Relaxed structures from a DFT study of the reaction O-TaCl4* + ZnEt2 → O-TaEtCl3* + ZnEtCl (ligand swap with a co-reactant; following O-H* + TaCl5 → O-TaCl4* + HCl; the grafted Ta is bonded to one O and one OH of the surface) on α-cristobalite SiO2(101) with 4.9 single silanols per nm²

They can include metastable forms and reference structures, such as a clean host or a free molecule. Learned potentials proposed many of the starting structures, and made any amorphous part.

A slab (C4Cl4H25O64Si32TaZn), relaxed in r2SCAN+rVV10 with the first 40 atoms held:
131
Lattice="12.8567 0 0 -2.0524 12.6918 0 0 0 27.5" pbc="T T F"
H 7.08 2.814 6
H 3.353 5.987 6
H -0.375 9.16 6
H 8.755 12.333 6
H 1.73 0.184 6.474
H 10.859 3.357 6.474
H 7.132 6.53 6.474
H 3.405 9.703 6.474
O 5.86 1.102 7.332
O 2.133 4.275 7.332
O 11.262 7.448 7.332
O 7.535 10.621 7.332
Si 6.589 2.542 7.355
Si 2.862 5.715 7.355
Si -0.866 8.888 7.355
Si 8.264 12.061 7.355
Si 2.254 0.295 7.843
O 9.267 0.518 7.773
Si 11.383 3.467 7.843
O 5.539 3.691 7.773
Si 7.656 6.64 7.843
O 1.812 6.864 7.773
Si 3.929 9.813 7.843
O 10.941 10.037 7.773
O 0 2.816 7.898
O 9.129 5.989 7.898
O 5.402 9.162 7.898
O 1.675 12.335 7.898
Si 5.232 0.017 8.345
O 2.383 1.84 8.29
Si 1.505 3.19 8.345
O 11.512 5.013 8.29
Si 10.634 6.363 8.345
O 7.785 8.186 8.29
Si 6.907 9.536 8.345
O 4.058 11.358 8.29
O 7.806 2.577 8.414
O 4.078 5.75 8.414
O 0.351 8.923 8.414
O 9.481 12.096 8.414
Si 1.648 8.064 8.847
Si 9.104 1.717 8.861
O 10.406 2.673 8.865
Si 5.376 4.892 8.855
O 6.681 5.845 8.865
O 2.953 9.018 8.866
Si 10.786 11.238 8.856
O -0.775 12.201 8.86
O 5.222 0.675 9.82
O 1.509 3.857 9.807
O 10.622 6.994 9.83
O 6.977 10.178 9.818
O 1.429 7.474 10.334
O 8.912 1.147 10.368
O 5.165 4.337 10.358
O 10.66 10.665 10.362
O 0.036 2.212 11.228
Si 0.826 3.625 11.243
O 5.529 8.484 11.198
Si 4.566 0.451 11.272
O 9.221 5.338 11.316
Si 9.978 6.773 11.293
Si 6.31 9.902 11.251
O 1.718 11.734 11.271
O 5.253 11.094 11.543
O -0.184 4.835 11.583
O 8.965 7.983 11.638
O 3.571 1.656 11.653
Si 9.38 1.335 11.913
Si 5.648 4.531 11.893
Si 1.934 7.697 11.854
Si -1.757 10.917 11.906
O 3.411 7.076 12.043
O 7.114 3.905 12.101
O 10.864 0.758 12.156
O 2.067 9.272 12.184
O -0.289 10.325 12.247
O -1.651 12.493 12.235
O 9.457 2.892 12.319
O 2.001 3.667 12.347
O 5.771 6.092 12.298
Si 4.948 7.475 12.323
O 5.774 0.413 12.351
Si 12.409 1.165 12.378
Si 8.646 4.288 12.419
O 11.169 6.825 12.386
O 7.427 9.938 12.409
Si 1.277 10.656 12.396
Si -0.383 5.95 12.744
Si 5.01 12.211 12.676
O 8.346 0.478 12.845
Si 3.298 2.807 12.77
O 0.908 6.927 12.839
Si 8.784 9.12 12.793
O 10.019 10.157 12.825
O 4.602 3.757 12.852
O 5.185 8.282 13.725
O -0.206 1.857 13.831
O 1.745 11.283 13.841
O 8.756 4.944 13.897
O 4.607 11.311 14.041
H 5.026 10.429 14.065
H 0.699 1.816 14.175
O 2.839 2.172 14.188
O -0.701 5.237 14.173
H -0.343 4.355 14.324
H 9.636 5.085 14.265
O 8.676 8.474 14.265
H 8.076 7.735 14.396
H 3.421 5.94 14.459
H 4.69 7.978 14.497
H 11.435 8.179 14.566
H 3.51 1.74 14.738
H -0.131 9.313 14.927
Cl 5.35 0.908 15.437
C -0.975 8.774 15.364
Cl 2.677 8.946 15.366
H 1.766 4.353 15.503
H 4.235 4.748 15.463
C 3.53 5.585 15.489
Ta 2.751 11.308 15.46
H 11.133 9.522 15.647
C 2.172 5.194 16.079
H 4.002 6.382 16.073
Zn 0.82 6.582 16.199
C -0.543 7.908 16.549
Cl 0.994 11.571 16.85
H 11.441 7.381 16.954
H 2.32 4.799 17.091
Cl 4.418 10.987 17.058
H -0.184 8.546 17.364

A slab (C4Cl4H25O64Si32TaZn), relaxed in r2SCAN+rVV10 with the first 40 atoms held:
131
Lattice="12.8567 0 0 -2.0524 12.6918 0 0 0 27.5" pbc="T T F"
H 7.08 2.814 6
H 3.353 5.987 6
H -0.375 9.16 6
H 8.755 12.333 6
H 1.73 0.184 6.474
H 10.859 3.357 6.474
H 7.132 6.53 6.474
H 3.405 9.703 6.474
O 5.86 1.102 7.332
O 2.133 4.275 7.332
O 11.262 7.448 7.332
O 7.535 10.621 7.332
Si 6.589 2.542 7.355
Si 2.862 5.715 7.355
Si -0.866 8.888 7.355
Si 8.264 12.061 7.355
Si 2.254 0.295 7.843
O 9.267 0.518 7.773
Si 11.383 3.467 7.843
O 5.539 3.691 7.773
Si 7.656 6.64 7.843
O 1.812 6.864 7.773
Si 3.929 9.813 7.843
O 10.941 10.037 7.773
O 0 2.816 7.898
O 9.129 5.989 7.898
O 5.402 9.162 7.898
O 1.675 12.335 7.898
Si 5.232 0.017 8.345
O 2.383 1.84 8.29
Si 1.505 3.19 8.345
O 11.512 5.013 8.29
Si 10.634 6.363 8.345
O 7.785 8.186 8.29
Si 6.907 9.536 8.345
O 4.058 11.358 8.29
O 7.806 2.577 8.414
O 4.078 5.75 8.414
O 0.351 8.923 8.414
O 9.481 12.096 8.414
Si 1.649 8.064 8.847
Si 9.104 1.717 8.859
O 10.406 2.673 8.864
Si 5.375 4.892 8.856
O 6.68 5.845 8.865
O 2.952 9.021 8.865
Si 10.786 11.238 8.857
O -0.775 12.201 8.86
O 5.22 0.673 9.821
O 1.513 3.861 9.804
O 10.613 6.993 9.831
O 6.97 10.182 9.817
O 1.445 7.475 10.336
O 8.912 1.143 10.362
O 5.161 4.334 10.358
O 10.666 10.665 10.364
O 0.023 2.225 11.217
Si 0.816 3.636 11.232
O 5.516 8.495 11.198
Si 6.298 9.913 11.249
Si 4.561 0.466 11.274
O 9.189 5.361 11.325
Si 9.963 6.786 11.295
O 1.705 11.753 11.287
O 5.244 11.109 11.541
O 3.576 1.681 11.646
O -0.191 4.853 11.555
O 8.965 8.011 11.635
Si 9.38 1.346 11.905
Si 5.639 4.537 11.894
Si 1.932 7.706 11.861
Si -1.758 10.928 11.909
O 7.099 3.9 12.109
O 3.407 7.092 12.088
O 10.861 0.766 12.155
O 2.059 9.284 12.182
O -1.651 12.507 12.223
O 9.455 2.907 12.293
O 1.983 3.676 12.343
O 5.773 6.101 12.28
Si 4.952 7.483 12.331
O -0.295 10.337 12.27
O 5.767 0.428 12.356
Si 12.406 1.177 12.37
Si 8.632 4.294 12.42
O 11.152 6.827 12.39
O 7.414 9.954 12.409
Si 1.272 10.667 12.406
Si -0.395 5.953 12.729
Si 5.009 12.232 12.67
O 8.344 0.497 12.84
Si 3.286 2.825 12.768
O 0.89 6.94 12.83
Si 8.776 9.144 12.793
O 10.013 10.178 12.829
O 4.581 3.788 12.862
O 5.229 8.274 13.734
O -0.206 1.87 13.821
O 8.74 4.921 13.908
O 1.75 11.285 13.853
O 4.619 11.345 14.047
O -0.695 5.216 14.148
H 5.075 10.485 14.098
H 0.7 1.832 14.163
O 2.818 2.174 14.176
H -0.337 4.331 14.291
H 9.614 5.114 14.263
O 8.662 8.504 14.267
H 7.927 7.914 14.45
H 2.569 5.301 14.456
H 4.644 8.079 14.479
H 3.486 1.739 14.727
H 11.383 8.089 14.702
H -0.312 9.308 15.148
Cl 2.743 8.959 15.36
Cl 5.323 0.929 15.45
C 2.895 5.43 15.492
H 3.586 6.279 15.503
C -0.844 8.429 15.531
Ta 2.762 11.327 15.467
H 3.483 4.547 15.759
Zn 0.464 7.054 15.941
C 1.72 5.661 16.448
H 10.405 9.623 16.418
H 1.137 4.734 16.537
C 11.114 8.84 16.704
Cl 1.001 11.528 16.861
H 10.522 7.998 17.07
Cl 4.433 11.029 17.065
H 2.101 5.859 17.455
H -1.163 9.214 17.552

A slab (C4Cl4H25O64Si32TaZn), relaxed in r2SCAN+rVV10 with the first 40 atoms held:
131
Lattice="12.8567 0 0 -2.0524 12.6918 0 0 0 27.5" pbc="T T F"
H 7.08 2.814 6
H 3.353 5.987 6
H -0.375 9.16 6
H 8.755 12.333 6
H 1.73 0.184 6.474
H 10.859 3.357 6.474
H 7.132 6.53 6.474
H 3.405 9.703 6.474
O 5.86 1.102 7.332
O 2.133 4.275 7.332
O 11.262 7.448 7.332
O 7.535 10.621 7.332
Si 6.589 2.542 7.355
Si 2.862 5.715 7.355
Si -0.866 8.888 7.355
Si 8.264 12.061 7.355
Si 2.254 0.295 7.843
O 9.267 0.518 7.773
Si 11.383 3.467 7.843
O 5.539 3.691 7.773
Si 7.656 6.64 7.843
O 1.812 6.864 7.773
Si 3.929 9.813 7.843
O 10.941 10.037 7.773
O 0 2.816 7.898
O 9.129 5.989 7.898
O 5.402 9.162 7.898
O 1.675 12.335 7.898
Si 5.232 0.017 8.345
O 2.383 1.84 8.29
Si 1.505 3.19 8.345
O 11.512 5.013 8.29
Si 10.634 6.363 8.345
O 7.785 8.186 8.29
Si 6.907 9.536 8.345
O 4.058 11.358 8.29
O 7.806 2.577 8.414
O 4.078 5.75 8.414
O 0.351 8.923 8.414
O 9.481 12.096 8.414
Si 5.375 4.888 8.849
Si 1.653 8.063 8.849
Si 9.106 1.719 8.855
O 10.407 2.675 8.864
O 6.677 5.845 8.864
O 2.949 9.028 8.863
Si 10.787 11.238 8.859
O -0.775 12.202 8.859
O 5.217 0.683 9.818
O 1.513 3.872 9.798
O 10.606 7.009 9.826
O 6.926 10.185 9.819
O 5.162 4.266 10.324
O 1.495 7.464 10.342
O 8.926 1.146 10.36
O 10.675 10.67 10.371
O 0.023 2.269 11.237
Si 0.811 3.683 11.228
Si 4.54 0.52 11.268
O 9.143 5.432 11.333
Si 9.941 6.841 11.288
O 5.446 8.587 11.285
Si 6.26 9.981 11.269
O 1.678 11.81 11.302
O -0.196 4.907 11.525
O 5.235 11.21 11.549
O 3.561 1.746 11.62
O 8.964 8.086 11.613
Si 5.652 4.533 11.845
Si 9.403 1.404 11.89
Si 1.953 7.728 11.873
Si -1.76 10.953 11.917
O 7.103 3.885 12.095
O 5.806 6.115 12.091
O 2.056 9.319 12.141
O 10.868 0.804 12.176
O 9.495 2.973 12.228
O 3.417 7.132 12.194
O -1.65 12.537 12.206
O 1.978 3.748 12.338
O -0.297 10.37 12.302
O 5.733 0.496 12.368
Si 12.417 1.209 12.382
Si 8.625 4.327 12.407
O 11.133 6.87 12.382
Si 4.988 7.47 12.371
O 7.411 10.044 12.395
Si 1.273 10.694 12.397
Si 3.281 2.889 12.75
Si -0.41 5.997 12.706
Si 5.008 12.344 12.665
O 8.343 0.604 12.844
O 4.58 3.845 12.847
O 0.872 6.987 12.823
Si 8.751 9.203 12.784
O 10.011 10.213 12.846
O -0.185 1.881 13.84
O 5.431 7.989 13.843
O 8.717 4.902 13.913
O 1.792 11.284 13.852
O -0.716 5.245 14.117
O 4.658 11.546 14.104
H 0.73 1.882 14.162
O 2.814 2.232 14.154
O 8.572 8.539 14.241
H -0.317 4.38 14.275
H 9.576 5.163 14.261
H 7.72 8.123 14.416
H 4.742 8.218 14.483
H 3.468 1.791 14.718
H 5.413 11.301 14.66
H 11.363 8.02 14.779
H 2.352 5.407 15.07
H -0.33 9.241 15.207
Cl 2.856 8.918 15.261
Ta 2.778 11.282 15.464
C -0.815 8.33 15.581
Cl 5.132 0.916 15.655
Zn 0.544 6.959 15.801
H 0.648 3.812 16.138
C 1.918 5.607 16.06
H 10.472 9.435 16.636
C 1.455 4.294 16.7
H 2.735 6.031 16.655
H 2.264 3.559 16.773
C 11.218 8.657 16.83
Cl 1.064 11.26 16.922
Cl 4.566 10.994 16.973
H 10.673 7.781 17.192
H 1.07 4.452 17.71
H -1.012 9.002 17.656

A slab (C4Cl4H25O64Si32TaZn), relaxed in r2SCAN+rVV10 with the first 40 atoms held:
131
Lattice="12.8567 0 0 -2.0524 12.6918 0 0 0 27.5" pbc="T T F"
H 7.08 2.814 6
H 3.353 5.987 6
H -0.375 9.16 6
H 8.755 12.333 6
H 1.73 0.184 6.474
H 10.859 3.357 6.474
H 7.132 6.53 6.474
H 3.405 9.703 6.474
O 5.86 1.102 7.332
O 2.133 4.275 7.332
O 11.262 7.448 7.332
O 7.535 10.621 7.332
Si 6.589 2.542 7.355
Si 2.862 5.715 7.355
Si -0.866 8.888 7.355
Si 8.264 12.061 7.355
Si 2.254 0.294 7.843
O 9.266 0.518 7.774
Si 11.383 3.467 7.843
O 5.539 3.691 7.774
Si 7.656 6.64 7.843
O 1.812 6.864 7.774
Si 3.929 9.813 7.843
O 10.942 10.037 7.774
O 0 2.816 7.898
O 9.129 5.989 7.898
O 5.402 9.162 7.898
O 1.675 12.335 7.898
Si 5.232 0.017 8.345
O 2.383 1.84 8.29
Si 1.505 3.19 8.345
O 11.512 5.013 8.29
Si 10.634 6.363 8.345
O 7.785 8.186 8.29
Si 6.907 9.536 8.345
O 4.058 11.358 8.29
O 7.806 2.577 8.414
O 4.078 5.75 8.414
O 0.351 8.923 8.414
O 9.48 12.096 8.414
Si 1.653 8.063 8.85
Si 9.106 1.719 8.856
O 10.407 2.675 8.864
Si 5.374 4.889 8.851
O 6.678 5.845 8.865
O 2.95 9.026 8.864
Si 10.786 11.239 8.858
O -0.775 12.201 8.86
O 5.235 0.68 9.816
O 1.503 3.873 9.799
O 10.614 6.999 9.831
O 6.929 10.185 9.819
O 5.154 4.284 10.332
O 1.486 7.465 10.341
O 8.925 1.147 10.362
O 10.666 10.673 10.369
O 0.021 2.26 11.235
Si 0.812 3.672 11.234
Si 4.548 0.51 11.259
O 9.153 5.416 11.337
Si 9.952 6.825 11.295
O 5.469 8.559 11.273
Si 6.264 9.965 11.265
O 1.683 11.803 11.284
O 3.569 1.74 11.588
O -0.19 4.892 11.562
O 8.974 8.07 11.617
O 5.23 11.185 11.55
Si 9.397 1.393 11.896
Si 5.646 4.527 11.856
Si 1.949 7.73 11.871
Si -1.761 10.949 11.913
O 7.101 3.879 12.084
O 5.796 6.103 12.145
O 2.064 9.32 12.135
O 10.865 0.797 12.178
O 9.486 2.959 12.25
O 3.413 7.126 12.177
O -1.654 12.53 12.214
O 1.988 3.725 12.335
O -0.294 10.366 12.279
O 5.732 0.48 12.368
Si 12.413 1.204 12.383
Si 8.619 4.318 12.41
O 11.135 6.848 12.398
Si 4.979 7.469 12.374
O 7.416 10.032 12.39
Si 1.274 10.694 12.383
Si 3.287 2.86 12.738
Si -0.395 5.994 12.735
Si 5.003 12.321 12.665
O 8.34 0.58 12.841
O 0.873 7 12.831
Si 8.756 9.192 12.782
O 10.015 10.201 12.844
O 4.585 3.816 12.852
O -0.186 1.881 13.838
O 5.383 8.053 13.835
O 1.785 11.29 13.838
O 8.692 4.902 13.914
O 2.816 2.161 14.118
O 4.644 11.517 14.099
H 0.731 1.867 14.156
O -0.666 5.267 14.167
O 8.566 8.531 14.24
H -0.341 4.367 14.286
H 9.538 5.199 14.265
H 7.705 8.135 14.416
H 4.686 8.173 14.494
H 11.35 8.151 14.624
H 5.395 11.206 14.624
H 3.472 1.747 14.7
H 2.427 5.072 14.793
H -0.176 9.27 14.858
Cl 2.775 8.911 15.274
C -0.99 8.753 15.373
Ta 2.762 11.284 15.456
Cl 5.16 0.913 15.643
H 11.152 9.518 15.698
C 2.323 5.317 15.857
H 3.268 5.795 16.143
Zn 0.893 6.612 16.082
H 1.233 3.487 16.376
C -0.482 7.897 16.535
H 2.972 3.35 16.592
C 2.127 4.04 16.682
Cl 1.041 11.324 16.905
H 11.536 7.357 16.989
Cl 4.539 10.953 16.965
H -0.085 8.54 17.329
H 2.008 4.26 17.746

A slab (C2Cl3H20O64Si32Ta), relaxed in r2SCAN+rVV10 with the first 40 atoms held:
122
Lattice="12.8567 0 0 -2.0524 12.6918 0 0 0 27.5" pbc="T T F"
H 7.08 2.814 6
H 3.353 5.987 6
H -0.375 9.16 6
H 8.755 12.333 6
H 1.73 0.184 6.474
H 10.859 3.357 6.474
H 7.132 6.53 6.474
H 3.405 9.703 6.474
O 5.86 1.102 7.332
O 2.133 4.275 7.332
O 11.262 7.448 7.332
O 7.535 10.621 7.332
Si 6.589 2.542 7.355
Si 2.862 5.715 7.355
Si -0.866 8.888 7.355
Si 8.264 12.061 7.355
Si 2.254 0.295 7.843
O 9.267 0.518 7.773
Si 11.383 3.467 7.843
O 5.539 3.691 7.773
Si 7.656 6.64 7.843
O 1.812 6.864 7.773
Si 3.929 9.813 7.843
O 10.941 10.037 7.773
O 0 2.816 7.898
O 9.129 5.989 7.898
O 5.402 9.162 7.898
O 1.675 12.335 7.898
Si 5.232 0.017 8.345
O 2.383 1.84 8.29
Si 1.505 3.19 8.345
O 11.512 5.013 8.29
Si 10.634 6.363 8.345
O 7.785 8.186 8.29
Si 6.907 9.536 8.345
O 4.058 11.358 8.29
O 7.806 2.577 8.414
O 4.078 5.75 8.414
O 0.351 8.923 8.414
O 9.481 12.096 8.414
Si 1.651 8.062 8.845
Si 9.107 1.719 8.854
O 10.407 2.676 8.863
Si 5.376 4.891 8.851
O 6.679 5.846 8.864
O 2.949 9.024 8.864
Si 10.785 11.239 8.854
O -0.774 12.199 8.861
O 5.229 0.664 9.827
O 1.514 3.866 9.803
O 10.618 7.007 9.827
O 6.933 10.178 9.823
O 5.172 4.301 10.341
O 1.463 7.44 10.322
O 8.933 1.14 10.355
O 10.65 10.665 10.36
O 0.051 2.234 11.233
Si 0.826 3.656 11.238
Si 4.567 0.488 11.284
O 9.17 5.41 11.321
Si 9.964 6.822 11.292
O 5.467 8.559 11.274
Si 6.267 9.964 11.272
O 1.694 11.783 11.309
O 3.586 1.716 11.629
O -0.193 4.862 11.562
O 8.975 8.057 11.625
O 5.25 11.192 11.562
Si 1.94 7.688 11.847
Si 9.412 1.385 11.886
Si 5.666 4.545 11.866
Si -1.761 10.928 11.898
O 7.119 3.897 12.103
O 3.408 7.079 12.118
O 2.068 9.28 12.105
O 10.882 0.784 12.163
O 9.509 2.954 12.229
O 5.81 6.119 12.181
O -0.301 10.314 12.242
O -1.633 12.505 12.213
O 1.998 3.709 12.346
O 5.745 0.46 12.395
Si 12.431 1.179 12.374
Si 8.65 4.315 12.403
O 11.149 6.85 12.393
Si 4.955 7.473 12.364
O 7.417 10.008 12.403
Si 1.266 10.643 12.367
Si -0.401 5.967 12.736
Si 5.028 12.31 12.703
O 8.358 0.591 12.839
Si 3.309 2.86 12.752
O 0.881 6.955 12.817
Si 8.764 9.179 12.786
O 10.02 10.195 12.844
O 4.599 3.827 12.852
O -0.172 1.845 13.838
O 5.263 8.096 13.832
O 8.766 4.901 13.906
O 1.709 11.18 13.859
H 0.749 1.85 14.141
O 4.696 11.538 14.13
O 2.864 2.21 14.169
H 9.641 5.13 14.24
O -0.718 5.236 14.15
H -0.376 4.347 14.293
O 8.616 8.535 14.258
H 7.799 8.064 14.448
H 4.546 8.125 14.479
H 5.436 11.144 14.607
H 3.509 1.707 14.692
Cl 2.486 8.683 15.277
H -0.725 11.346 15.344
Ta 2.588 11.032 15.517
Cl 4.898 0.652 15.879
H 1.95 0.175 15.993
C -0.336 11.83 16.241
C 0.892 11.091 16.782
H 0.64 10.052 17.019
Cl 4.351 10.637 17.01
H -1.135 11.84 16.986
H 1.246 11.549 17.714

A slab (C2Cl3H20O64Si32Ta), relaxed in r2SCAN+rVV10 with the first 40 atoms held:
122
Lattice="12.8567 0 0 -2.0524 12.6918 0 0 0 27.5" pbc="T T F"
H 7.08 2.814 6
H 3.353 5.987 6
H -0.375 9.16 6
H 8.755 12.333 6
H 1.73 0.184 6.474
H 10.859 3.357 6.474
H 7.132 6.53 6.474
H 3.405 9.703 6.474
O 5.86 1.102 7.332
O 2.133 4.275 7.332
O 11.262 7.448 7.332
O 7.535 10.621 7.332
Si 6.589 2.542 7.355
Si 2.862 5.715 7.355
Si -0.866 8.888 7.355
Si 8.264 12.061 7.355
Si 2.254 0.295 7.843
O 9.267 0.518 7.773
Si 11.383 3.467 7.843
O 5.539 3.691 7.773
Si 7.656 6.64 7.843
O 1.812 6.864 7.773
Si 3.929 9.813 7.843
O 10.941 10.037 7.773
O 0 2.816 7.898
O 9.129 5.989 7.898
O 5.402 9.162 7.898
O 1.675 12.335 7.898
Si 5.232 0.017 8.345
O 2.383 1.84 8.29
Si 1.505 3.19 8.345
O 11.512 5.013 8.29
Si 10.634 6.363 8.345
O 7.785 8.186 8.29
Si 6.907 9.536 8.345
O 4.058 11.358 8.29
O 7.806 2.577 8.414
O 4.078 5.75 8.414
O 0.351 8.923 8.414
O 9.481 12.096 8.414
Si 1.652 8.062 8.846
Si 9.107 1.719 8.854
O 10.407 2.676 8.863
Si 5.376 4.89 8.85
O 6.678 5.846 8.864
O 2.949 9.025 8.864
Si 10.784 11.239 8.853
O -0.774 12.198 8.861
O 5.231 0.667 9.826
O 1.514 3.867 9.803
O 10.619 7.007 9.827
O 6.927 10.183 9.82
O 5.171 4.292 10.336
O 1.475 7.441 10.325
O 8.935 1.14 10.356
O 10.644 10.665 10.36
O 0.055 2.237 11.236
Si 0.83 3.659 11.241
Si 4.571 0.494 11.282
O 9.174 5.415 11.329
Si 9.967 6.826 11.294
O 5.467 8.569 11.282
Si 6.267 9.974 11.273
O 1.697 11.789 11.31
O 3.587 1.721 11.625
O -0.186 4.866 11.568
O 8.979 8.061 11.627
O 5.248 11.199 11.569
Si 9.416 1.388 11.886
Si 5.671 4.54 11.858
Si 1.951 7.693 11.85
Si -1.761 10.927 11.895
O 7.124 3.891 12.093
O 3.419 7.089 12.136
O 2.075 9.286 12.105
O 10.885 0.785 12.163
O 9.517 2.958 12.224
O 5.82 6.116 12.155
O -0.3 10.312 12.228
O -1.631 12.504 12.211
O 2.003 3.711 12.348
O 5.748 0.471 12.393
Si 12.434 1.179 12.374
Si 8.651 4.314 12.403
O 11.155 6.857 12.392
Si 4.973 7.469 12.367
O 7.426 10.023 12.394
Si 1.266 10.645 12.36
Si -0.395 5.975 12.738
Si 5.029 12.32 12.71
O 8.361 0.6 12.843
Si 3.315 2.862 12.752
O 0.887 6.963 12.819
Si 8.763 9.185 12.786
O 10.028 10.19 12.85
O 4.606 3.83 12.851
O -0.168 1.842 13.839
O 5.317 8.054 13.843
O 8.756 4.891 13.909
O 1.696 11.177 13.86
H 0.755 1.855 14.138
O 4.691 11.561 14.139
O 2.872 2.209 14.168
H 9.624 5.142 14.244
O -0.712 5.252 14.156
H -0.367 4.365 14.305
O 8.592 8.543 14.257
H 7.746 8.121 14.443
H 4.6 8.158 14.481
H 3.508 1.706 14.7
H 5.428 11.261 14.684
H -0.636 10.127 15.243
Cl 2.542 8.667 15.261
Ta 2.539 11.004 15.53
Cl 4.82 0.613 15.973
H -0.022 8.894 16.338
C -0.33 9.936 16.273
C 0.793 10.882 16.712
H 0.411 11.907 16.775
H -1.209 10.073 16.906
Cl 4.338 10.643 17.005
H 1.156 10.632 17.72

A slab (C2Cl3H20O64Si32Ta), relaxed in r2SCAN+rVV10 with the first 40 atoms held:
122
Lattice="12.8567 0 0 -2.0524 12.6918 0 0 0 27.5" pbc="T T F"
H 7.08 2.814 6
H 3.353 5.987 6
H -0.375 9.16 6
H 8.755 12.333 6
H 1.73 0.184 6.474
H 10.859 3.357 6.474
H 7.132 6.53 6.474
H 3.405 9.703 6.474
O 5.86 1.102 7.332
O 2.133 4.275 7.332
O 11.262 7.448 7.332
O 7.535 10.621 7.332
Si 6.589 2.542 7.355
Si 2.862 5.715 7.355
Si -0.866 8.888 7.355
Si 8.264 12.061 7.355
Si 2.254 0.295 7.843
O 9.267 0.518 7.773
Si 11.383 3.467 7.843
O 5.539 3.691 7.773
Si 7.656 6.64 7.843
O 1.812 6.864 7.773
Si 3.929 9.813 7.843
O 10.941 10.037 7.773
O 0 2.816 7.898
O 9.129 5.989 7.898
O 5.402 9.162 7.898
O 1.675 12.335 7.898
Si 5.232 0.017 8.345
O 2.383 1.84 8.29
Si 1.505 3.19 8.345
O 11.512 5.013 8.29
Si 10.634 6.363 8.345
O 7.785 8.186 8.29
Si 6.907 9.536 8.345
O 4.058 11.358 8.29
O 7.806 2.577 8.414
O 4.078 5.75 8.414
O 0.351 8.923 8.414
O 9.481 12.096 8.414
Si 1.65 8.062 8.846
Si 9.107 1.719 8.854
O 10.407 2.676 8.863
Si 5.376 4.891 8.852
O 6.679 5.846 8.864
O 2.949 9.023 8.865
Si 10.785 11.239 8.853
O -0.774 12.199 8.861
O 5.229 0.665 9.826
O 1.519 3.865 9.804
O 10.62 7.007 9.826
O 6.932 10.172 9.826
O 5.175 4.305 10.344
O 1.452 7.446 10.323
O 8.931 1.141 10.356
O 10.652 10.664 10.359
O 0.052 2.229 11.225
Si 0.83 3.649 11.238
Si 4.57 0.481 11.282
O 9.172 5.403 11.312
Si 9.965 6.815 11.29
O 5.465 8.552 11.278
Si 6.269 9.954 11.277
O 1.706 11.77 11.306
O 3.582 1.703 11.631
O -0.189 4.855 11.562
O 8.975 8.048 11.624
O 5.253 11.184 11.567
Si 1.935 7.681 11.848
Si 9.413 1.383 11.886
Si 5.665 4.544 11.87
Si -1.758 10.927 11.896
O 7.121 3.899 12.108
O 3.402 7.064 12.102
O 2.07 9.269 12.125
O 10.883 0.782 12.158
O 9.509 2.952 12.233
O 5.805 6.116 12.197
O -0.297 10.313 12.236
O -1.63 12.504 12.211
O 5.751 0.461 12.39
Si 12.432 1.177 12.369
O 1.998 3.694 12.351
Si 8.653 4.314 12.401
O 11.149 6.841 12.391
Si 4.944 7.468 12.367
O 7.419 9.993 12.409
Si 1.27 10.637 12.368
Si -0.402 5.958 12.736
Si 5.03 12.308 12.703
O 8.362 0.587 12.84
Si 3.311 2.847 12.756
O 0.879 6.945 12.822
Si 8.771 9.171 12.786
O 10.02 10.194 12.839
O 4.6 3.816 12.852
O -0.172 1.849 13.83
O 5.226 8.096 13.836
O 8.779 4.913 13.899
O 1.712 11.184 13.859
H 0.748 1.853 14.137
O -0.727 5.222 14.147
O 4.687 11.546 14.131
O 2.873 2.196 14.174
H 9.662 5.111 14.233
H -0.384 4.333 14.287
O 8.65 8.524 14.259
H 7.89 7.964 14.439
H 4.505 8.129 14.477
H 5.422 11.181 14.639
H 3.519 1.708 14.709
Cl 2.461 8.687 15.34
Ta 2.591 11.037 15.515
Cl 4.91 0.651 15.932
H 0.307 11.976 16.433
H 0.272 10.221 16.477
C 0.875 11.094 16.753
Cl 4.394 10.64 16.97
C 1.128 11.131 18.262
H 1.725 11.998 18.545
H 1.655 10.238 18.598
H 0.18 11.185 18.802
